Relaxed structures: Fm-3m Cu(100) on P42/mmc PtS(101)

4 cells of Cu(100) on 1 of PtS(101), with [001] along [010]; the film is strained by −1.4% and −2.6% in the plane and +2.5% along its normal. The learned potential PET-MAD placed the film on the substrate, for up to three pairs of terminations. DFT then relaxed up to 6 Å on each side of the interface, with the rest of the substrate held and the rest of the film rigid, and the same atoms of each slab alone.

The interface (28 Cu, 16 Pt and 16 S atoms), relaxed in r2SCAN+rVV10:
60
Lattice="3.4764 0 0 0 7.0396 0 0 0 48" pbc="T T F"
S 3.476 3.448 6.519
Pt 1.737 2.14 7.31
Pt 0.002 5.553 7.326
S 0.001 0.762 7.975
S 0.002 5.122 9.53
Pt 0 0.27 10.248
Pt 1.74 3.781 10.244
S 0.002 2.452 11.006
S 0 6.826 12.511
Pt 0 1.975 13.267
Pt 1.738 5.495 13.267
S 0 4.164 14.023
S 0 1.503 15.534
Pt 1.738 0.172 16.29
Pt 0 3.692 16.29
S 0 5.881 17.046
S 0 3.22 18.557
Pt 1.738 1.889 19.313
Pt 0 5.409 19.313
S 0 0.558 20.069
S 0 4.937 21.58
Pt 0 0.086 22.336
Pt 1.738 3.606 22.336
S 0 2.275 23.091
S 3.475 6.634 24.596
Pt 3.471 1.793 25.355
Pt 1.737 5.3 25.365
S 0.002 3.965 26.143
S 3.438 1.251 27.578
Pt 1.684 6.884 28.159
Pt 0.032 3.339 28.503
S 3.439 5.577 28.945
Cu 0.287 1.324 30.629
Cu 1.996 2.99 30.603
Cu 2.044 6.555 30.771
Cu 0.275 4.684 30.895
Cu 2.023 1.243 32.518
Cu 0.281 2.955 32.54
Cu 0.292 6.549 32.542
Cu 2.012 4.745 32.611
Cu 0.285 1.231 34.384
Cu 2.023 2.972 34.379
Cu 0.279 4.75 34.388
Cu 2.024 6.522 34.387
Cu 2.022 1.228 36.204
Cu 0.284 2.988 36.204
Cu 2.022 4.748 36.204
Cu 0.284 6.508 36.204
Cu 0.284 1.229 38.006
Cu 2.022 2.989 38.006
Cu 0.284 4.749 38.006
Cu 2.022 6.509 38.006
Cu 2.02 1.227 39.824
Cu 0.282 2.987 39.824
Cu 2.02 4.747 39.824
Cu 0.282 6.507 39.824
Cu 0.281 1.227 41.591
Cu 2.02 2.986 41.591
Cu 0.281 4.746 41.591
Cu 2.02 6.506 41.591

The slab of P42/mmc PtS(101) alone (16 Pt and 16 S atoms), relaxed in r2SCAN+rVV10:
32
Lattice="3.4764 0 0 0 7.0396 0 0 0 35.84" pbc="T T F"
S 3.476 3.448 6.639
Pt 1.737 2.14 7.43
Pt 0.002 5.553 7.447
S 0.001 0.762 8.095
S 0.002 5.122 9.65
Pt 0 0.27 10.368
Pt 1.74 3.781 10.364
S 0.002 2.452 11.126
S 0 6.826 12.631
Pt 0 1.975 13.387
Pt 1.738 5.495 13.387
S 0 4.164 14.143
S 0 1.503 15.654
Pt 1.738 0.172 16.41
Pt 0 3.692 16.41
S 0 5.881 17.166
S 0 3.22 18.677
Pt 1.738 1.889 19.433
Pt 0 5.409 19.433
S 0 0.558 20.189
S 0 4.937 21.7
Pt 0 0.086 22.456
Pt 1.738 3.606 22.456
S 0 2.275 23.212
S 0.003 6.675 24.739
Pt 0.003 1.82 25.487
Pt 1.741 5.357 25.557
S 0.003 3.993 26.225
S 0.006 1.304 27.745
Pt 0.005 3.558 28.405
Pt 1.744 6.947 28.371
S 0.006 5.653 29.186

The strained slab of Fm-3m Cu(100) alone (28 Cu atoms), relaxed in r2SCAN+rVV10:
28
Lattice="3.4764 0 0 0 7.0396 0 0 0 24" pbc="T T F"
Cu 0.298 1.204 6.611
Cu 2.037 2.967 6.612
Cu 0.298 4.726 6.614
Cu 2.038 6.483 6.614
Cu 2.036 1.205 8.38
Cu 0.299 2.965 8.382
Cu 2.038 4.726 8.38
Cu 0.3 6.486 8.383
Cu 0.3 1.205 10.201
Cu 2.039 2.966 10.2
Cu 0.3 4.725 10.199
Cu 2.039 6.486 10.199
Cu 2.04 1.205 12.002
Cu 0.302 2.965 12.002
Cu 2.04 4.725 12.002
Cu 0.302 6.484 12.002
Cu 0.302 1.206 13.804
Cu 2.04 2.966 13.804
Cu 0.302 4.726 13.804
Cu 2.04 6.486 13.804
Cu 2.038 1.204 15.622
Cu 0.3 2.964 15.622
Cu 2.038 4.723 15.622
Cu 0.3 6.483 15.622
Cu 0.3 1.203 17.389
Cu 2.038 2.963 17.389
Cu 0.3 4.723 17.389
Cu 2.038 6.483 17.389
